Relaxed surfaces of Ba2NiTeO6 (Fm-3m)

Miller indices refer to the conventional cell with roughly a = 8.1 Å. A slab's termination, or an adsorbate's site, needn't be the most stable one. Unless it was free, the lattice is the bulk crystal's, which may come from another functional.

A (111) slab (12 Ba, 6 Ni, 36 O and 6 Te atoms), relaxed in r2SCAN+U:
60
Lattice="5.7428 0 0 0 9.9399 0 0 0 29.8621" pbc="T T F"
Ni 0 3.274 8.577
O 1.549 2.395 8.933
O 4.194 2.395 8.933
O 0 5.046 9.033
Ba 0 9.745 9.021
Ba 2.871 5.165 9.054
O 2.871 0.056 9.174
O 1.368 7.375 9.213
O 4.375 7.375 9.213
Te 2.871 1.631 10.161
Te 0 6.616 10.247
O 2.871 3.273 11.2
O 1.463 0.925 11.323
O 4.28 0.925 11.323
Ba 2.871 8.298 11.325
O 1.361 5.753 11.359
O 4.382 5.753 11.359
O 0 8.196 11.413
Ba 0 3.294 11.571
Ni 2.871 4.968 12.576
Ni 0 9.929 12.56
Ba 2.871 1.637 13.742
O 0 1.714 13.836
O 1.375 4.079 13.829
O 4.368 4.079 13.829
Ba 0 6.626 13.752
O 2.871 6.687 13.8
O 1.498 9.079 13.799
O 4.245 9.079 13.799
Te 2.871 8.281 14.892
Te 0 3.294 14.971
O 1.496 7.496 16.035
O 4.246 7.496 16.035
O 2.871 9.861 16.028
O 1.373 2.496 16.065
O 4.37 2.496 16.065
O 0 4.887 16.064
Ba 2.871 4.949 16.111
Ba 0 9.938 16.121
Ni 2.871 1.646 17.303
Ni 0 6.608 17.286
Ba 2.871 8.281 18.292
O 1.408 0.711 18.541
O 4.335 0.711 18.541
Ba 0 3.278 18.538
O 2.871 3.379 18.451
O 1.511 5.822 18.504
O 4.232 5.822 18.504
O 0 8.302 18.665
Te 2.871 4.959 19.616
Te 0 0.005 19.703
O 0 1.579 20.69
O 1.503 4.201 20.65
O 4.239 4.201 20.65
Ba 2.871 1.831 20.842
Ba 0 6.41 20.809
O 2.871 6.53 20.829
O 1.322 9.18 20.932
O 4.42 9.18 20.932
Ni 2.871 8.302 21.286

A (111) slab (12 Ba, 6 Ni, 36 O and 6 Te atoms), relaxed in r2SCAN+U with the first 20 atoms held:
60
Lattice="5.7428 0 0 0 9.9399 0 0 0 28.6902" pbc="T T F"
Ni 2.871 1.645 12.587
Ni 0 6.615 12.587
O 1.371 0.778 13.812
O 4.372 0.778 13.812
Ba 0 3.301 13.759
O 2.871 3.373 13.811
O 1.5 5.748 13.812
O 4.243 5.748 13.812
O 0 8.343 13.811
Ba 2.871 8.27 13.759
Te 2.871 4.956 14.931
Te 0 9.926 14.931
O 0 1.569 16.051
Ba 2.871 1.642 16.103
O 1.5 4.164 16.05
O 4.243 4.164 16.05
O 2.871 6.539 16.051
Ba 0 6.612 16.103
O 1.371 9.134 16.05
O 4.372 9.134 16.05
Ni 0 0.071 8.451
Ni 2.871 5.041 8.451
O 0 1.867 8.891
O 2.871 6.837 8.891
O 1.347 4.137 9.027
O 4.396 4.137 9.027
O 1.525 9.107 9.027
O 4.218 9.107 9.027
Ba 2.871 1.677 9.067
Ba 0 6.647 9.067
Te 0 3.331 10.156
Te 2.871 8.301 10.156
O 1.387 2.486 11.223
O 4.356 2.486 11.223
O 1.484 7.456 11.223
O 4.259 7.456 11.223
O 0 4.914 11.281
O 2.871 9.884 11.281
Ba 2.871 4.96 11.561
Ba 0 9.93 11.561
Ni 0 3.301 17.364
Ni 2.871 8.271 17.364
O 2.871 0.062 18.455
O 1.492 2.428 18.451
O 4.251 2.428 18.451
O 0 5.032 18.455
O 1.379 7.398 18.451
O 4.364 7.398 18.451
Ba 2.871 4.954 18.57
Ba 0 9.924 18.57
Te 2.871 1.652 19.635
Te 0 6.622 19.635
O 1.513 0.858 20.688
O 4.229 0.858 20.688
O 2.871 3.234 20.657
O 1.358 5.828 20.688
O 4.385 5.828 20.688
O 0 8.204 20.657
Ba 0 3.31 20.89
Ba 2.871 8.28 20.89

A (221) slab (16 Ba, 8 Ni, 48 O and 8 Te atoms), relaxed in r2SCAN+U:
80
Lattice="5.7428 0 0 0 17.2124 0 0 0 27.9809" pbc="T T F"
O 1.441 1.489 8.109
O 4.302 1.489 8.109
Ni 2.871 14.576 8.514
O 2.871 16.418 8.547
Ba 0 16.511 8.462
O 1.334 13.781 9.097
O 4.409 13.781 9.097
Te 2.871 1.103 9.221
Ba 0 2.829 9.825
Ba 2.871 11.238 9.927
O 2.871 2.939 10.02
O 0 11.571 9.964
Te 0 13.361 10.468
O 1.518 0.545 10.584
O 4.224 0.545 10.584
O 1.506 8.981 10.776
O 4.237 8.981 10.776
Ni 2.871 4.687 11
O 0 15.238 11.037
Ba 0 6.869 11.315
O 2.871 6.621 11.363
Ba 2.871 15.363 11.363
O 1.408 13.003 11.788
O 4.335 13.003 11.788
Ni 0 0.023 11.909
O 1.292 4.298 11.988
O 4.451 4.298 11.988
Te 2.871 8.535 11.983
Ba 2.871 1.873 12.644
O 2.871 10.41 12.632
Ba 0 10.492 12.555
O 0 2.007 12.671
Ni 2.871 12.395 13.243
Te 0 3.821 13.328
O 1.508 8.058 13.312
O 4.235 8.058 13.312
O 1.482 16.696 13.382
O 4.261 16.696 13.382
Ba 0 14.277 13.857
O 0 5.631 13.979
O 2.871 14.429 14.004
Ba 2.871 5.784 14.125
O 1.39 3.365 14.6
O 4.353 3.365 14.6
Ni 0 7.664 14.738
O 1.363 12.001 14.668
O 4.38 12.001 14.668
Te 2.871 16.239 14.655
O 2.871 0.841 15.311
Ba 0 0.975 15.339
O 0 9.649 15.349
Ba 2.871 9.568 15.428
Te 0 11.525 15.997
O 1.579 15.762 15.995
O 4.163 15.762 15.995
Ni 2.871 2.825 16.074
O 1.464 7.056 16.193
O 4.279 7.056 16.193
Ba 0 4.696 16.62
O 0 13.439 16.617
Ba 2.871 13.191 16.667
O 2.871 4.822 16.946
Ni 0 15.373 16.982
O 1.365 11.079 17.205
O 4.378 11.079 17.205
O 1.353 2.303 17.399
O 4.39 2.303 17.399
Te 2.871 6.7 17.514
O 2.871 8.49 18.016
O 0 17.121 17.962
Ba 0 8.821 18.055
Ba 2.871 0.019 18.159
Te 0 1.744 18.762
O 1.537 6.281 18.884
O 4.206 6.281 18.884
O 0 3.643 19.436
Ba 2.871 3.548 19.522
Ni 0 5.485 19.467
O 1.431 1.359 19.874
O 4.312 1.359 19.874

A (311) slab (20 Ba, 10 Ni, 60 O and 10 Te atoms), relaxed in r2SCAN+U:
100
Lattice="9.9399 0 0 -3.304 10.9939 0 0 0 29.2131" pbc="T T F"
O 8.642 0.99 7.985
O 6.105 9.414 8.001
Te 0.117 0.019 8.705
Ba 3.509 10.056 8.965
O 4.069 7.187 9.146
O 0.92 1.715 9.227
Ba 5.098 4.531 9.208
O -1.572 10.073 9.213
O 5.897 1.827 9.258
Ni 1.837 3.281 9.996
Ni 0.043 9.273 10
Ba 8.275 2.586 10.239
O 1.569 7.942 10.24
Ba 6.564 7.892 10.241
O 2.411 5.223 10.262
O 7.388 5.249 10.256
O 1.12 10.791 10.327
O 3.533 2.543 10.378
O 5.908 10.756 10.384
Te 3.188 6.972 10.794
Te 5.072 1.509 10.921
O 4.02 8.664 11.41
O 6.665 0.59 11.545
Ba -0.103 5.97 11.485
O 4.779 6.011 11.471
O 5.792 3.178 11.601
O 0.75 3.278 11.619
O -0.911 8.67 11.598
Ba 1.698 0.511 11.655
Ni 6.645 4.999 12.078
Ni 4.991 10.506 12.183
O 2.423 6.753 12.591
O 4.212 1.213 12.66
O 9.202 1.325 12.82
O 8.376 3.943 12.811
Ba 3.348 4.029 12.786
O 7.466 6.837 12.81
O 6.7 9.442 12.809
Ba 1.721 9.488 12.776
Te 0 2.999 13.408
Te -1.677 8.486 13.394
O -0.089 7.527 13.939
Ba 4.938 7.48 13.907
Ba 6.654 2.012 13.989
O 1.62 2.067 13.967
O 0.784 4.681 13.958
O -0.846 10.154 13.956
O 5.74 4.749 14.061
O 4.112 10.217 14.062
Ni 3.364 1.01 14.636
Ni 1.607 6.487 14.577
O -0.769 2.747 15.152
O 3.351 5.429 15.246
Ba 8.257 5.485 15.224
O -2.445 8.273 15.151
Ba 0.033 0.016 15.307
O 4.187 2.815 15.255
O 2.513 8.336 15.258
O 1.756 10.964 15.274
Te 4.971 4.498 15.805
Te 3.344 10.004 15.82
O 7.445 0.66 16.404
Ba 1.623 3.468 16.427
O 6.535 3.553 16.402
O 5.708 6.171 16.394
Ba -0.054 9.003 16.438
O 4.907 9.048 16.405
O 2.548 0.743 16.623
O 0.759 6.284 16.554
Ni 6.616 7.984 17.03
Ni 8.266 2.498 17.136
O 4.221 4.218 17.595
O -0.821 4.318 17.612
Ba 3.273 6.985 17.558
O 2.578 9.821 17.616
O 0.192 1.486 17.742
Ba 5.074 1.527 17.728
O -1.694 6.907 17.668
O -2.353 9.826 17.803
Te -0.101 5.987 18.292
Te 1.782 0.524 18.419
O 1.438 4.953 18.836
O 5.699 7.734 18.829
O 0.547 7.699 18.886
O 7.522 2.248 18.957
O 2.56 2.274 18.951
Ba 6.636 4.911 18.974
O 0.098 10.548 18.973
Ba 5.043 10.598 18.972
Ni 3.134 4.216 19.217
Ni 1.624 9.218 19.213
Ba -0.127 2.966 20.005
O -0.927 5.67 19.955
O 4.051 5.781 19.987
O 3.239 8.418 20
O 0.902 0.309 20.067
Ba -1.842 8.435 20.248
Te 4.854 7.477 20.508
O 6.268 6.507 21.229
O 5.501 9.077 21.213

A (110) slab (8 Ba, 4 Ni, 24 O and 4 Te atoms), relaxed in r2SCAN+U:
40
Lattice="5.7428 0 0 0 8.1131 0 0 0 27.1566" pbc="T T F"
O 1.43 0 8.044
O 4.313 0 8.044
Te 0 0 9.219
Ba 2.871 1.878 9.173
Ba 2.871 6.235 9.173
O 0 2.042 9.337
O 0 6.071 9.337
Ni 0 4.057 9.627
O 1.357 0 10.696
O 4.386 0 10.696
O 1.579 4.057 10.691
O 4.164 4.057 10.691
Ni 2.871 0 12.138
Ba 0 1.973 12.143
O 2.871 2.124 12.112
Te 2.871 4.057 12.123
O 2.871 5.989 12.112
Ba 0 6.141 12.143
O 1.484 4.057 13.465
O 4.259 4.057 13.465
O 1.388 0 13.692
O 4.355 0 13.692
Te 0 0 15.034
O 0 1.932 15.045
Ba 2.871 2.084 15.013
Ni 0 4.057 15.019
Ba 2.871 6.029 15.013
O 0 6.181 15.045
O 1.293 0 16.466
O 4.45 0 16.466
O 1.514 4.057 16.46
O 4.229 4.057 16.46
Ni 2.871 0 17.529
O 2.871 2.014 17.819
O 2.871 6.099 17.819
Te 2.871 4.057 17.937
Ba 0 2.179 17.984
Ba 0 5.934 17.984
O 1.442 4.057 19.112
O 4.301 4.057 19.112
